Relaxed structures from a DFT study of the gas-phase reaction HfCpCl3 + Si(CH3)(OSiH3)3 → Hf(CH3)CpCl2 + SiCl(OSiH3)3; second reactant: a molecular model of a methyl, surface modeled: a low-k organosilicate

They can include metastable forms and fragments. Learned potentials proposed many of the starting structures.

A free molecule (6 C, 2 Cl, 8 H and 1 Hf atoms, singlet), relaxed in ωB97X-D3(BJ):
17
pbc="F F F"
Hf 0.81 0.664 0.041
C 1.142 -0.22 2.033
H 2.029 0.293 2.451
H 0.306 -0.062 2.734
H 1.365 -1.3 2.007
C -0.285 -1.276 -1.057
H 0.314 -2.175 -1.208
C -1.065 -0.974 0.088
H -1.189 -1.607 0.965
C -1.644 0.307 -0.104
H -2.276 0.841 0.606
C -1.23 0.791 -1.373
H -1.487 1.76 -1.801
C -0.389 -0.187 -1.961
H 0.115 -0.106 -2.924
Cl 2.876 0.291 -1.032
Cl 0.606 2.961 0.533
